Relaxed surfaces of CaRh6SiAs3 (P-6m2)

Miller indices refer to the conventional cell with roughly a = 7.2 Å, c = 3.8 Å. A slab's termination, or an adsorbate's site, needn't be the most stable one. Unless it was free, the lattice is the bulk crystal's, which may come from another functional.

A (0001) slab (6 As, 2 Ca, 12 Rh and 2 Si atoms), relaxed in RPBE with the first 11 atoms held:
22
Lattice="7.2624 0 0 -3.6312 6.2894 0 0 0 20.7282" pbc="T T F"
Ca 0 0 6.186
Si 0 4.193 6.346
Rh 3.631 0.42 6.425
Rh 2.179 2.935 6.425
Rh 5.083 2.935 6.425
As 2.063 1.191 8.163
As 5.199 1.191 8.163
Rh 0 2.559 8.163
As 3.631 3.907 8.163
Rh -1.415 5.01 8.163
Rh 1.415 5.01 8.163
Ca 0 0 10.114
Rh 3.631 0.44 10.055
Rh 2.197 2.925 10.055
Rh 5.066 2.925 10.055
Si 0 4.193 10.098
Rh 0 2.477 11.82
Rh -1.486 5.051 11.82
Rh 1.486 5.051 11.82
As 2.119 1.223 12.002
As 5.143 1.223 12.002
As 3.631 3.843 12.002

A (0001) slab (6 As, 2 Ca, 12 Rh and 2 Si atoms), relaxed in RPBE with the first 11 atoms held:
22
Lattice="7.2624 0 0 -3.6312 6.2894 0 0 0 20.7282" pbc="T T F"
As 2.108 1.217 6.234
As 5.155 1.217 6.234
As 3.631 3.855 6.234
Rh 0 2.482 6.404
Rh -1.482 5.048 6.404
Rh 1.482 5.048 6.404
Ca 0 0 8.163
Rh 3.631 0.415 8.163
Rh 2.175 2.937 8.163
Rh 5.088 2.937 8.163
Si 0 4.193 8.163
Rh 0 2.539 10.048
Rh -1.432 5.02 10.048
Rh 1.432 5.02 10.048
As 2.073 1.197 10.093
As 5.189 1.197 10.093
As 3.631 3.896 10.093
Rh 3.631 0.406 11.816
Rh 2.168 2.941 11.816
Rh 5.095 2.941 11.816
Si 0 4.193 11.857
Ca 0 0 12.051

A (0001) slab with CO added as an adsorbate (6 As, 1 C, 2 Ca, 1 O, 12 Rh and 2 Si atoms), relaxed in RPBE with the first 11 atoms held:
24
Lattice="7.2624 0 0 -3.6312 6.2894 0 0 0 20.7282" pbc="T T F"
As 2.108 1.217 6.234
As 5.155 1.217 6.234
As 3.631 3.855 6.234
Rh 0 2.482 6.404
Rh -1.482 5.048 6.404
Rh 1.482 5.048 6.404
Ca 0 0 8.163
Rh 3.631 0.415 8.163
Rh 2.175 2.937 8.163
Rh 5.088 2.937 8.163
Si 0 4.193 8.163
As 5.227 1.175 10.048
As 3.631 3.94 10.049
As 2.036 1.176 10.051
Rh 0.001 2.542 10.076
Rh -1.43 5.019 10.076
Rh 1.429 5.018 10.079
Rh 3.633 0.459 11.838
Rh 2.213 2.917 11.839
Rh 5.052 2.916 11.835
Si -0.001 4.192 11.872
Ca 7.261 0 12.078
C 3.633 2.096 13.183
O 3.635 2.098 14.386
